Relaxed structures from a DFT study of these cases:
- bis(ethylcyclopentadienyl)ruthenium adsorbed on a full inhibitor layer of bis(dimethylamino)dimethylsilane (bound by SiMe2(NMe2)2 + H* → SiC4H12N* + C2H7N; 3.1 per nm²) on amorphous Ta2O5 with 4.7 OH per nm²
- the reaction O-[C4H12NSi]* + Ru(EtCp)2 → O-Ru(EtCp)* + [C4H12NSi]EtCp (Ru(EtCp)2 = bis(ethylcyclopentadienyl)ruthenium) at a full inhibitor layer of bis(dimethylamino)dimethylsilane (bound by SiMe2(NMe2)2 + H* → SiC4H12N* + C2H7N; 3.1 per nm²) on amorphous Ta2O5 with 4.7 OH per nm²
- the reaction O-H* + Ru(EtCp)2 → O-Ru(EtCp)* + EtCpH (Ru(EtCp)2 = bis(ethylcyclopentadienyl)ruthenium) at a full inhibitor layer of bis(dimethylamino)dimethylsilane (bound by SiMe2(NMe2)2 + H* → SiC4H12N* + C2H7N; 3.1 per nm²) on amorphous Ta2O5 with 4.7 OH per nm²
- bis(ethylcyclopentadienyl)ruthenium adsorbed on a full inhibitor layer of bis(dimethylamino)dimethylsilane (bound by SiMe2(NMe2)2 + H* → SiC4H12N* + C2H7N; 3.1 per nm²), less one molecule per cell, on amorphous Ta2O5 with 4.7 OH per nm²
- the reaction O-[C4H12NSi]* + Ru(EtCp)2 → O-Ru(EtCp)* + [C4H12NSi]EtCp (Ru(EtCp)2 = bis(ethylcyclopentadienyl)ruthenium) at a full inhibitor layer of bis(dimethylamino)dimethylsilane (bound by SiMe2(NMe2)2 + H* → SiC4H12N* + C2H7N; 3.1 per nm²), less one molecule per cell, on amorphous Ta2O5 with 4.7 OH per nm²
- the reaction O-H* + Ru(EtCp)2 → O-Ru(EtCp)* + EtCpH (Ru(EtCp)2 = bis(ethylcyclopentadienyl)ruthenium) at a full inhibitor layer of bis(dimethylamino)dimethylsilane (bound by SiMe2(NMe2)2 + H* → SiC4H12N* + C2H7N; 3.1 per nm²), less one molecule per cell, on amorphous Ta2O5 with 4.7 OH per nm²

They can include metastable forms and reference structures, such as a clean host or a free molecule. Learned potentials proposed many of the starting structures, and made any amorphous part.

A slab (C30H74N4O66RuSi4Ta24), relaxed in r2SCAN+rVV10 with the first 49 atoms held:
203
Lattice="11.1278 0 0 -0.443 11.4116 0 0 0 35" pbc="T T F"
H 3.724 9.519 6
H 2.882 7.387 6.176
O 2.842 9.295 6.318
O 2.924 6.495 6.567
H 0.595 9.244 6.573
H 1.854 0.684 7.546
O 0.745 9.534 7.479
H 6.773 5.905 7.679
O 9.882 7.999 7.74
O 7.698 6.181 7.752
O 4.599 10.291 7.785
O 2.536 0.328 8.125
O 4.84 5.154 8.054
Ta 2.679 9.712 8.248
Ta 3.183 6.081 8.387
O 7.596 0.341 8.471
O 9.711 10.951 8.577
H 5.228 4.593 8.747
O 1.61 5.16 8.701
O 10.525 2.332 8.774
O 10.202 5.142 8.752
Ta 9.133 6.652 8.841
O 3.209 7.957 8.753
Ta 5.841 0.005 9.033
O 1.934 2.64 8.963
Ta 10.502 9.309 9.037
O 4.866 1.625 9.154
Ta 9.224 1.087 9.33
Ta 0.371 3.85 9.551
O 7.918 2.576 9.663
O 1.227 9.525 9.707
Ta 3.028 1.444 9.814
O 8.508 8.423 9.819
O 3.427 10.754 9.916
O -0.254 7.551 10.129
O 3.652 5.793 10.381
O 8.093 5.995 10.474
O 5.946 4.169 10.618
O 5.814 10.594 10.649
Ta 7.89 4.029 10.814
O 9.86 3.814 10.904
O 9.649 0.663 11.041
O 5.704 8.032 10.97
O 10.435 9.963 11.014
O 1.763 1.004 11.234
O 3.557 2.826 11.165
O 1.224 3.877 11.188
Ta 7.494 7.897 11.373
O 2.809 8.551 11.393
Ta 4.333 4.612 11.548
Ta 0.817 8.47 11.533
Ta 4.385 9.504 11.616
Ta 0.217 0.014 12.222
O 1.296 6.748 12.384
O -0.051 2.036 12.542
O 7.749 9.389 12.457
O 3.778 11.195 12.51
O 8.007 3.546 12.595
Ta 1.942 2.714 12.72
O 1.023 10.015 12.695
O 10.32 8.092 12.787
O 5.392 5.531 12.854
Ta 10.055 3.61 12.976
O 2.941 4.602 12.971
O 9.999 5.454 12.954
O 7.739 6.816 12.984
O 4.792 8.951 13.349
O 3.521 2.293 13.738
O 9.704 11.1 13.693
O 1.596 0.872 13.763
O 0.794 3.927 13.829
Ta 1.75 5.894 13.952
Ta 3.451 0.335 14.072
Ta 9.664 6.991 14.102
Ta 8.185 10.158 14.187
O 6.705 11.274 14.173
Ta 6.527 5.922 14.301
O 2.982 7.146 14.475
O 9.421 3.145 14.727
O 8.62 8.431 14.93
O 0.179 6.563 14.96
O 2.89 10.054 15.002
O 8.346 5.63 15.131
O 6.255 4.243 15.199
Ta 4.136 8.606 15.229
O 5.634 7.149 15.264
O 4.825 0.787 15.389
H 3.263 4.109 15.478
O 2.598 4.759 15.747
H -0.083 9.912 15.727
Ta 7.962 3.633 15.822
O 5.493 9.719 15.986
Ta 6.454 0.157 16.057
O 7.357 1.92 16.133
H 10.758 1.517 16.241
O 8.098 10.786 16.18
H -0.14 4.54 16.496
H 2.869 5.152 16.641
C 10.717 9.746 16.759
H 10.456 8.694 16.867
O 3.542 8.05 16.96
H 5.309 5.886 17.188
C 10.515 1.214 17.263
H 8.865 7.003 17.299
Si 9.359 10.912 17.273
H 3.531 2.078 17.353
H 0.46 9.937 17.394
O 8.394 4.09 17.583
H 4.896 4.205 17.567
C 0.037 4.625 17.57
H 3.006 0.429 17.659
H 9.828 1.947 17.689
H 0.737 5.45 17.699
H 0.317 1.243 17.84
O 6.007 0.296 17.923
H 0.536 3.705 17.872
C 4.874 5.233 17.945
C 3.381 1.338 18.142
H 7.501 9.038 18.11
N 3.491 5.644 18.223
C 8.959 6.687 18.341
Si 9.56 4.941 18.439
H 0.87 7.442 18.427
Si 3.346 7.398 18.427
H 2.604 1.706 18.816
H 5.502 5.267 18.845
H 7.961 6.771 18.777
N 8.718 10.588 18.835
H 6.427 3 18.948
H 9.611 7.392 18.859
Si 4.983 0.965 19.026
C 7.644 9.629 19.017
H 2.981 3.801 19.097
C 1.667 7.794 19.082
H 5.667 7.731 19.22
H 1.558 8.876 19.163
H 6.693 10.128 19.223
C 2.961 4.864 19.344
H 1.932 5.145 19.56
C 4.672 7.991 19.586
C 5.891 2.44 19.715
H 4.627 9.08 19.671
H 7.862 8.944 19.847
C 9.259 0.126 19.924
H 10.212 0.654 19.892
H 8.457 0.881 19.901
H 0.236 3.261 19.927
H 2.119 11.041 19.882
N 9.636 4.452 20.083
H 1.507 7.387 20.08
H 5.224 3.122 20.248
H 3.559 5.005 20.258
H 10.028 9.117 20.277
N 4.154 11.332 20.347
H 6.637 2.093 20.434
H 7.863 5.463 20.6
H 4.551 7.56 20.585
C 10.606 3.544 20.657
C 2.809 10.945 20.719
H 8.76 11.014 20.886
H 10.127 2.626 21.02
C 8.554 4.726 21.011
H 2.781 9.9 21.054
H 6.105 11.308 21.141
H 7.984 3.818 21.243
H 10.44 6.605 21.19
C 10.501 8.841 21.21
H -0.015 4.009 21.515
C 5.073 11.141 21.452
H 2.864 0.146 21.55
C 10.722 7.517 21.697
H 5.007 10.112 21.826
H 6.82 8.738 21.902
H 8.944 5.132 21.953
H -0.087 10.831 22.072
C -0.074 9.754 22.157
H 5.296 0.399 22.298
C 0.292 7.62 22.942
C 7.311 8.687 22.861
Ru 9.473 8.59 23.111
H 7.443 6.486 23.246
C 0.504 9.007 23.234
H 7.633 10.842 23.393
H 0.62 6.795 23.558
C 7.646 7.496 23.571
C 7.744 9.799 23.649
H 1.432 0.268 24.057
H 2.355 9.604 24.065
C 1.302 9.556 24.374
C 8.285 7.854 24.801
C 8.341 9.285 24.843
C 0.856 10.934 24.843
H -0.2 10.922 25.116
H 1.266 8.849 25.207
H 8.874 5.915 25.409
H 8.748 9.878 25.648
H 1.437 11.259 25.707
C 8.713 6.896 25.867
H 10.8 7.433 25.933
H 7.886 6.768 26.576
C 9.964 7.323 26.624
H 9.819 8.282 27.125
H 10.232 6.588 27.384

A slab (C30H74N4O66RuSi4Ta24), relaxed in r2SCAN+rVV10 with the first 49 atoms held:
203
Lattice="11.1278 0 0 -0.443 11.4116 0 0 0 35" pbc="T T F"
H 3.724 9.519 6
H 2.882 7.387 6.176
O 2.842 9.295 6.318
O 2.924 6.495 6.567
H 0.595 9.244 6.573
H 1.854 0.684 7.546
O 0.745 9.534 7.479
H 6.773 5.905 7.679
O 9.882 7.999 7.74
O 7.698 6.181 7.752
O 4.599 10.291 7.785
O 2.536 0.328 8.125
O 4.84 5.154 8.054
Ta 2.679 9.712 8.248
Ta 3.183 6.081 8.387
O 7.596 0.341 8.471
O 9.711 10.951 8.577
H 5.228 4.593 8.747
O 1.61 5.16 8.701
O 10.525 2.332 8.774
O 10.202 5.142 8.752
Ta 9.133 6.652 8.841
O 3.209 7.957 8.753
Ta 5.841 0.005 9.033
O 1.934 2.64 8.963
Ta 10.502 9.309 9.037
O 4.866 1.625 9.154
Ta 9.224 1.087 9.33
Ta 0.371 3.85 9.551
O 7.918 2.576 9.663
O 1.227 9.525 9.707
Ta 3.028 1.444 9.814
O 8.508 8.423 9.819
O 3.427 10.754 9.916
O -0.254 7.551 10.129
O 3.652 5.793 10.381
O 8.093 5.995 10.474
O 5.946 4.169 10.618
O 5.814 10.594 10.649
Ta 7.89 4.029 10.814
O 9.86 3.814 10.904
O 9.649 0.663 11.041
O 5.704 8.032 10.97
O 10.435 9.963 11.014
O 1.763 1.004 11.234
O 3.557 2.826 11.165
O 1.224 3.877 11.188
Ta 7.494 7.897 11.373
O 2.809 8.551 11.393
Ta 4.335 4.611 11.547
Ta 0.816 8.47 11.531
Ta 4.384 9.507 11.617
Ta 0.221 0.011 12.223
O 1.287 6.742 12.367
O -0.047 2.033 12.548
O 7.75 9.391 12.459
O 3.789 11.206 12.51
O 8.006 3.539 12.591
Ta 1.945 2.715 12.722
O 1.018 10.01 12.699
O 10.312 8.089 12.783
O 5.391 5.516 12.866
Ta 10.054 3.606 12.972
O 2.938 4.605 12.965
O 9.993 5.45 12.952
O 7.728 6.816 12.985
O 4.791 8.96 13.351
O 3.534 2.309 13.739
O 9.706 11.102 13.695
O 1.616 0.875 13.761
O 0.794 3.928 13.829
Ta 1.748 5.898 13.937
Ta 3.476 0.357 14.077
Ta 9.661 6.985 14.099
Ta 8.194 10.147 14.188
O 6.716 11.261 14.196
Ta 6.52 5.927 14.314
O 2.976 7.158 14.445
O 9.412 3.14 14.718
O 8.617 8.421 14.933
O 0.182 6.568 14.95
O 2.89 10.071 14.992
O 8.343 5.631 15.128
O 6.252 4.254 15.226
Ta 4.118 8.613 15.227
O 5.614 7.152 15.272
O 4.844 0.788 15.41
H 3.342 4.17 15.458
H -0.016 9.934 15.599
O 2.636 4.775 15.729
Ta 7.967 3.631 15.827
O 5.474 9.713 16.003
Ta 6.47 0.144 16.08
H 10.768 1.471 16.103
O 7.36 1.919 16.148
O 8.11 10.757 16.206
H -0.126 4.448 16.392
H 2.885 5.192 16.612
C -0.319 9.752 16.634
H 10.581 8.692 16.747
O 3.448 8.066 16.936
C 10.573 1.188 17.141
H 5.297 5.976 17.242
H 0.566 9.962 17.245
Si 9.435 10.879 17.213
H 3.622 2.119 17.417
C 0.081 4.628 17.448
H 8.982 7.064 17.395
H 0.736 5.498 17.494
H 9.889 1.917 17.579
O 8.446 4.098 17.57
H 4.874 4.288 17.564
H 3.122 0.467 17.724
H 0.401 1.25 17.671
H 0.646 3.767 17.805
O 6.057 0.257 17.949
C 4.849 5.302 17.973
C 3.489 1.378 18.209
N 3.464 5.706 18.247
H 7.229 9.376 18.22
Si 9.65 4.927 18.404
C 9.043 6.675 18.415
H 0.807 7.467 18.409
Si 3.278 7.454 18.427
H 6.487 3.054 18.78
H 8.028 6.711 18.818
N 8.88 10.539 18.804
H 2.716 1.733 18.893
H 5.468 5.304 18.881
H 2.866 3.823 18.956
H 9.669 7.349 19.002
Si 5.109 1.012 19.067
C 1.582 7.819 19.09
C 7.742 9.705 19.124
H 1.458 8.9 19.185
C 2.898 4.859 19.297
H 5.592 7.747 19.25
H 4.674 9.241 19.373
H -0.025 2.761 19.548
H 1.883 5.165 19.547
C 4.614 8.157 19.512
C 6.105 2.483 19.626
H 10.993 0.047 19.687
H 8.052 8.814 19.684
H 7.011 10.247 19.735
C 9.728 10.787 19.947
H 2.295 11.057 19.9
N 9.834 4.373 20.018
H 1.408 7.378 20.074
H 6.982 2.143 20.183
H 3.504 4.882 20.215
C 10.417 3.083 20.331
H 5.535 3.153 20.275
H 10.165 9.857 20.348
H 9.652 2.301 20.448
N 4.721 0.068 20.456
H 4.434 7.962 20.573
C 2.968 10.939 20.747
H 9.164 11.259 20.765
H 8.579 5.829 20.877
H 3.025 9.868 20.978
C 8.977 4.84 21.093
H 5.219 5.96 21.23
H 6.62 0.276 21.341
H 10.978 3.138 21.273
H 8.126 4.166 21.27
H 2.956 0.026 21.617
H 6.764 8.14 21.614
C 5.189 11.282 21.563
H 5.31 10.214 21.793
H 9.544 4.907 22.029
H 2.654 5.975 22.059
C 5.879 6.131 22.067
C 6.701 7.282 22.267
H 1.129 5.165 22.449
H 5.264 0.365 22.476
H 1.221 6.923 22.467
H 6.084 3.15 22.697
C 1.772 6.01 22.702
H 4.494 3.875 22.771
H 2.962 8.572 22.92
C 6.085 5.22 23.15
C 5.471 3.86 23.267
C 7.426 7.089 23.482
C 3.435 8.258 23.838
Ru 5.292 7.114 23.922
H 8.132 7.781 23.916
C 7.046 5.823 24.026
C 2.183 5.977 24.168
H 4.808 9.969 24.292
H 2.593 4.995 24.422
C 3.186 7.029 24.532
C 4.412 9.003 24.567
H 4.834 2.382 24.719
C 5.323 3.358 24.697
H 1.293 6.105 24.798
H 7.416 5.399 24.947
H 6.295 3.249 25.181
H 4.731 4.056 25.291
C 4.024 7.027 25.693
C 4.777 8.24 25.716
H 4.073 6.238 26.429
H 5.499 8.526 26.466

A slab (C30H74N4O66RuSi4Ta24), relaxed in r2SCAN+rVV10 with the first 49 atoms held:
203
Lattice="11.1278 0 0 -0.443 11.4116 0 0 0 35" pbc="T T F"
H 3.724 9.519 6
H 2.882 7.387 6.176
O 2.842 9.295 6.318
O 2.924 6.495 6.567
H 0.595 9.244 6.573
H 1.854 0.684 7.546
O 0.745 9.534 7.479
H 6.773 5.905 7.679
O 9.882 7.999 7.74
O 7.698 6.181 7.752
O 4.599 10.291 7.785
O 2.536 0.328 8.125
O 4.84 5.154 8.054
Ta 2.679 9.712 8.248
Ta 3.183 6.081 8.387
O 7.596 0.341 8.471
O 9.711 10.951 8.577
H 5.228 4.593 8.747
O 1.61 5.16 8.701
O 10.525 2.332 8.774
O 10.202 5.142 8.752
Ta 9.133 6.652 8.841
O 3.209 7.957 8.753
Ta 5.841 0.005 9.033
O 1.934 2.64 8.963
Ta 10.502 9.309 9.037
O 4.866 1.625 9.154
Ta 9.224 1.087 9.33
Ta 0.371 3.85 9.551
O 7.918 2.576 9.663
O 1.227 9.525 9.707
Ta 3.028 1.444 9.814
O 8.508 8.423 9.819
O 3.427 10.754 9.916
O -0.254 7.551 10.129
O 3.652 5.793 10.381
O 8.093 5.995 10.474
O 5.946 4.169 10.618
O 5.814 10.594 10.649
Ta 7.89 4.029 10.814
O 9.86 3.814 10.904
O 9.649 0.663 11.041
O 5.704 8.032 10.97
O 10.435 9.963 11.014
O 1.763 1.004 11.234
O 3.557 2.826 11.165
O 1.224 3.877 11.188
Ta 7.494 7.897 11.373
O 2.809 8.551 11.393
Ta 4.333 4.612 11.548
Ta 0.817 8.471 11.533
Ta 4.386 9.503 11.62
Ta 0.22 0.014 12.221
O 1.295 6.749 12.383
O -0.048 2.035 12.544
O 7.752 9.39 12.458
O 3.784 11.198 12.513
O 8.007 3.542 12.593
Ta 1.945 2.714 12.722
O 1.021 10.015 12.696
O 10.318 8.091 12.785
O 5.389 5.531 12.856
O 9.998 5.453 12.947
Ta 10.056 3.609 12.973
O 2.941 4.603 12.974
O 7.732 6.818 12.983
O 4.784 8.947 13.354
O 3.529 2.297 13.736
O 9.706 11.104 13.691
O 1.605 0.875 13.763
O 0.795 3.926 13.83
Ta 1.746 5.893 13.949
Ta 3.462 0.344 14.076
Ta 9.662 6.986 14.097
Ta 8.195 10.151 14.186
O 6.715 11.266 14.177
Ta 6.518 5.929 14.307
O 2.977 7.143 14.478
O 9.419 3.144 14.721
O 8.623 8.426 14.931
O 0.175 6.558 14.96
O 2.888 10.06 15.001
O 8.34 5.629 15.117
O 6.246 4.252 15.208
Ta 4.123 8.607 15.239
O 5.62 7.15 15.277
O 4.833 0.786 15.398
H 3.29 4.148 15.503
H -0.015 10.035 15.624
Ta 7.96 3.635 15.813
O 2.589 4.764 15.761
O 5.486 9.713 15.987
Ta 6.466 0.149 16.058
O 7.356 1.922 16.136
H 10.697 1.571 16.221
O 8.108 10.774 16.19
H -0.09 4.508 16.52
H 2.829 5.169 16.651
H 10.595 8.755 16.733
C -0.324 9.821 16.652
O 3.489 8.069 16.968
C 10.51 1.233 17.244
H 5.236 5.92 17.205
H 9.059 7.079 17.218
Si 9.402 10.908 17.236
H 0.55 10.03 17.279
H 3.628 2.143 17.415
O 8.413 4.122 17.556
H 4.825 4.247 17.616
C 0.059 4.638 17.594
H 3.097 0.499 17.711
H 9.818 1.929 17.722
H 0.753 5.47 17.712
H 0.339 1.282 17.773
O 6.053 0.26 17.925
H 0.55 3.734 17.951
C 4.815 5.279 17.98
H 7.246 9.284 18.144
C 3.486 1.398 18.201
N 3.439 5.697 18.284
C 9.004 6.75 18.258
Si 9.565 4.995 18.413
H 0.821 7.51 18.436
H 7.955 6.844 18.546
Si 3.295 7.453 18.455
H 6.48 3.056 18.816
N 8.801 10.533 18.798
H 2.722 1.763 18.891
H 5.464 5.322 18.866
H 9.589 7.445 18.864
Si 5.104 1 19.048
C 1.604 7.864 19.108
C 7.677 9.667 19.07
H 2.953 3.859 19.182
H 5.622 7.752 19.212
H 1.5 8.949 19.173
C 2.933 4.923 19.422
C 6.102 2.452 19.641
C 4.643 8.075 19.573
H 4.654 9.169 19.593
H 6.883 10.206 19.599
H 1.906 5.199 19.656
H 7.971 8.811 19.691
H 10.728 0.246 19.768
H -0.058 3.061 19.897
H 2.287 11.04 19.878
C 9.482 10.953 19.998
N 9.583 4.54 20.069
H 1.422 7.457 20.105
H 6.982 2.087 20.179
H 5.54 3.096 20.321
H 3.548 5.071 20.323
N 4.724 0.022 20.416
C 10.238 3.338 20.546
H 9.548 2.482 20.592
H 8.024 5.854 20.607
H 4.526 7.711 20.598
H 9.921 10.108 20.551
H 9.232 0.043 20.692
C 2.95 10.973 20.739
H 7.724 4.156 21.022
C 8.495 4.933 20.953
H 2.969 9.922 21.062
H 6.629 0.211 21.29
H 9.726 7.794 21.477
C 5.185 11.269 21.536
H 2.949 0.148 21.558
H 10.635 3.498 21.557
H 0.16 6.005 21.752
H 5.268 10.21 21.818
H 8.874 5.121 21.962
H 7.635 9.419 21.98
H 5.283 0.411 22.422
H 10.916 0.402 22.376
C 9.24 7.923 22.434
C 0.598 6.229 22.729
H 1.071 7.212 22.671
C 8.129 8.784 22.699
H 1.284 9.969 22.7
H 8.893 1.638 22.824
H 1.372 5.485 22.924
C -0.415 11.304 23.297
H 7.944 0.29 23.452
C 0.617 10.328 23.468
C 9.602 7.255 23.65
C 8.403 1.244 23.717
H 10.188 5.223 23.844
C 10.665 6.213 23.822
Ru 9.831 9.406 23.911
H 7.616 1.947 23.996
C 7.794 8.655 24.082
C 10.492 0.076 24.554
H 6.998 9.175 24.595
C 8.702 7.717 24.667
H 0.002 6.342 24.804
C 0.604 9.905 24.832
C 9.395 1.05 24.857
H 9.847 2.016 25.115
H 1.261 9.173 25.277
C 10.686 10.618 25.498
H 8.715 7.405 25.701
H 8.868 0.71 25.753
H 10.412 10.52 26.539

A slab (C16H56N4O66Si4Ta24), relaxed in r2SCAN+rVV10 with the first 49 atoms held:
170
Lattice="11.1278 0 0 -0.443 11.4116 0 0 0 30" pbc="T T F"
H 3.724 9.519 6
H 2.882 7.387 6.176
O 2.842 9.295 6.318
O 2.924 6.495 6.567
H 0.595 9.244 6.573
H 1.854 0.684 7.546
O 0.745 9.534 7.479
H 6.773 5.905 7.679
O 9.882 7.999 7.74
O 7.698 6.181 7.752
O 4.599 10.291 7.785
O 2.536 0.328 8.125
O 4.84 5.154 8.054
Ta 2.679 9.712 8.248
Ta 3.183 6.081 8.387
O 7.596 0.341 8.471
O 9.711 10.951 8.577
H 5.228 4.593 8.747
O 1.61 5.16 8.701
O 10.525 2.332 8.774
O 10.202 5.142 8.752
Ta 9.133 6.652 8.841
O 3.209 7.957 8.753
Ta 5.841 0.005 9.033
O 1.934 2.64 8.963
Ta 10.502 9.309 9.037
O 4.866 1.625 9.154
Ta 9.224 1.087 9.33
Ta 0.371 3.85 9.551
O 7.918 2.576 9.663
O 1.227 9.525 9.707
Ta 3.028 1.444 9.814
O 8.508 8.423 9.819
O 3.427 10.754 9.916
O -0.254 7.551 10.129
O 3.652 5.793 10.381
O 8.093 5.995 10.474
O 5.946 4.169 10.618
O 5.814 10.594 10.649
Ta 7.89 4.029 10.814
O 9.86 3.814 10.904
O 9.649 0.663 11.041
O 5.704 8.032 10.97
O 10.435 9.963 11.014
O 1.763 1.004 11.234
O 3.557 2.826 11.165
O 1.224 3.877 11.188
Ta 7.494 7.897 11.373
O 2.809 8.551 11.393
Ta 4.334 4.613 11.547
Ta 0.816 8.47 11.532
Ta 4.385 9.504 11.619
Ta 0.22 0.011 12.223
O 1.291 6.745 12.377
O -0.047 2.032 12.547
O 7.749 9.389 12.464
O 3.789 11.201 12.515
O 8.005 3.539 12.592
Ta 1.945 2.713 12.721
O 1.019 10.011 12.698
O 10.314 8.089 12.782
O 9.996 5.449 12.949
O 5.383 5.536 12.855
Ta 10.054 3.605 12.972
O 2.939 4.602 12.969
O 7.729 6.817 12.983
O 4.785 8.95 13.354
O 3.529 2.303 13.741
O 9.706 11.101 13.695
O 1.609 0.872 13.761
O 0.793 3.925 13.829
Ta 1.747 5.892 13.945
Ta 3.467 0.35 14.079
Ta 9.663 6.983 14.095
Ta 8.196 10.147 14.193
O 6.712 11.259 14.194
Ta 6.513 5.931 14.307
O 2.976 7.147 14.465
O 9.414 3.141 14.719
O 8.626 8.423 14.935
O 0.176 6.56 14.956
O 2.886 10.064 14.999
O 8.336 5.626 15.115
O 6.239 4.251 15.199
Ta 4.117 8.609 15.233
O 5.617 7.151 15.279
O 4.828 0.784 15.416
H 3.292 4.136 15.481
H -0.007 10.016 15.645
O 2.604 4.766 15.742
Ta 7.952 3.633 15.809
O 5.473 9.713 16.002
Ta 6.463 0.145 16.072
O 7.352 1.921 16.137
H 10.702 1.558 16.204
O 8.11 10.765 16.203
H -0.122 4.441 16.462
H 2.853 5.169 16.633
C -0.32 9.815 16.674
H 10.599 8.749 16.767
O 3.463 8.064 16.953
C 10.515 1.233 17.232
H 5.276 5.904 17.214
H 9.04 7.1 17.167
Si 9.406 10.909 17.246
H 0.551 10.031 17.303
H 3.626 2.115 17.481
C 0.039 4.645 17.522
O 8.399 4.124 17.553
H 4.85 4.229 17.597
H 0.715 5.498 17.574
H 9.822 1.936 17.699
H 3.127 0.46 17.772
H 0.344 1.29 17.761
O 6.073 0.259 17.945
H 0.558 3.779 17.931
C 4.834 5.257 17.973
N 3.454 5.678 18.248
C 8.988 6.773 18.207
H 7.278 9.275 18.187
C 3.503 1.364 18.265
Si 9.562 5.022 18.369
Si 3.311 7.433 18.436
H 7.937 6.854 18.492
H 0.838 7.425 18.518
H 6.463 3.068 18.844
H 9.563 7.476 18.813
N 8.817 10.551 18.818
H 5.462 5.289 18.874
H 2.74 1.711 18.964
Si 5.137 0.982 19.091
H 2.925 3.829 19.093
C 1.638 7.826 19.143
H 5.659 7.753 19.096
C 7.696 9.686 19.106
H 1.507 8.909 19.175
C 2.911 4.888 19.356
C 4.694 8.052 19.512
H 1.881 5.17 19.569
H 4.693 9.144 19.56
H 6.895 10.233 19.613
C 6.129 2.447 19.675
H 10.753 0.27 19.77
H 10.928 2.971 19.77
H 7.992 8.851 19.757
H 2.359 10.959 19.918
N 9.635 4.608 20.031
C 9.48 11.017 20.013
H 7.037 2.099 20.176
H 1.507 7.447 20.159
H 3.506 5.01 20.275
H 5.575 3.07 20.382
C 10.241 3.382 20.51
H 4.63 7.659 20.531
N 4.337 11.41 20.462
H 8.273 6.09 20.636
H 9.879 10.183 20.61
H 9.231 0.163 20.662
H 9.488 2.611 20.731
C 3.025 10.886 20.775
C 8.711 5.163 21.003
H 3.081 9.828 21.063
H 7.894 4.465 21.235
H 6.677 0.246 21.337
H 10.804 3.566 21.433
H 3.005 0.016 21.614
C 5.256 11.236 21.568
H 5.402 10.171 21.796
H 9.234 5.387 21.941
H 5.327 0.312 22.481
